Relaxed structures: I4/mmm Pa(101) on Pnma SrCaSi(101)

6 cells of Pa(101) on 1 of SrCaSi(101), with [10-1] along [010]; the film is strained by +3.7% and −2.6% in the plane and +0.4% along its normal. The learned potential PET-MAD placed the film on the substrate, for up to three pairs of terminations. DFT then relaxed up to 6 Å on each side of the interface, with the rest of the substrate held and the rest of the film rigid, and the same atoms of each slab alone.

The slab of Pnma SrCaSi(101) alone (16 Ca, 16 Si and 16 Sr atoms), relaxed in r2SCAN+rVV10:
48
Lattice="4.911 0 0 0 12.1643 0 0 0 35.84" pbc="T T F"
Sr 3.693 10.848 6.696
Si 1.228 0.926 7.145
Sr 1.224 3.997 7.203
Ca 3.678 7.076 7.529
Si 1.222 8.576 8.087
Ca 3.686 1.682 8.511
Ca 1.232 11.294 9.421
Si 3.681 4.636 9.483
Ca 1.227 6.301 10.132
Sr 3.685 8.873 10.71
Sr 1.23 2.485 10.936
Si 3.685 12.09 11.031
Sr 3.683 5.219 12.843
Si 1.228 7.813 12.86
Sr 1.228 11.072 13.102
Ca 3.683 1.493 13.569
Si 1.228 3.177 14.141
Ca 3.683 8.585 14.463
Ca 1.228 5.994 15.353
Si 3.683 11.402 15.675
Ca 1.228 0.922 16.248
Sr 3.683 3.507 16.715
Si 3.683 6.766 16.956
Sr 1.228 9.36 16.974
Si 1.228 2.465 18.898
Sr 3.683 12.035 18.881
Sr 1.228 5.723 19.14
Ca 3.683 8.309 19.607
Si 1.228 9.993 20.179
Ca 3.683 3.236 20.501
Ca 1.228 0.646 21.391
Si 3.683 6.053 21.713
Ca 1.228 7.737 22.285
Sr 3.683 10.323 22.753
Si 3.683 1.417 22.994
Sr 1.228 4.011 23.011
Si 1.228 9.304 24.823
Sr 3.682 6.761 24.928
Sr 1.227 0.341 25.144
Ca 3.683 2.918 25.724
Si 1.227 4.589 26.402
Ca 3.684 10.103 26.462
Ca 1.227 7.53 27.353
Si 3.684 0.642 27.774
Ca 1.228 2.128 28.332
Sr 3.682 5.224 28.644
Si 3.683 8.293 28.697
Sr 1.23 10.496 29.189

The strained slab of I4/mmm Pa(101) alone (30 Pa atoms), relaxed in r2SCAN+rVV10:
30
Lattice="4.911 0 0 0 12.1643 0 0 0 23.04" pbc="T T F"
Pa 1.754 0.506 6.782
Pa 4.295 2.505 6.772
Pa 1.751 4.562 6.781
Pa 4.293 6.557 6.773
Pa 1.747 8.622 6.782
Pa 4.301 10.61 6.772
Pa 3.91 0.492 9.137
Pa 3.908 4.548 9.138
Pa 3.907 8.601 9.137
Pa 1.468 2.533 9.156
Pa 1.467 6.588 9.156
Pa 1.468 10.643 9.159
Pa 0.961 0.494 11.596
Pa 3.417 2.521 11.596
Pa 0.961 4.549 11.596
Pa 3.417 6.576 11.596
Pa 0.961 8.604 11.596
Pa 3.417 10.631 11.596
Pa 3.028 0.51 14.101
Pa 0.573 2.537 14.101
Pa 3.028 4.564 14.101
Pa 0.573 6.592 14.101
Pa 3.028 8.619 14.101
Pa 0.573 10.647 14.101
Pa 0.508 0.523 16.489
Pa 2.963 2.55 16.489
Pa 0.508 4.578 16.489
Pa 2.963 6.605 16.489
Pa 0.508 8.633 16.489
Pa 2.963 10.66 16.489
